Relaxed crystal structures

Fe5Zn4 (I4/mmm), relaxed in r2SCAN:
{"group": "I4/mmm", "cell": {"a": 7.887, "c": 3.622}, "sites": [["Fe", "2a", 0, 0, 0], ["Fe", "8h", 0.3345, 0.3345, 0], ["Zn", "8i", 0.3281, 0, 0]]}
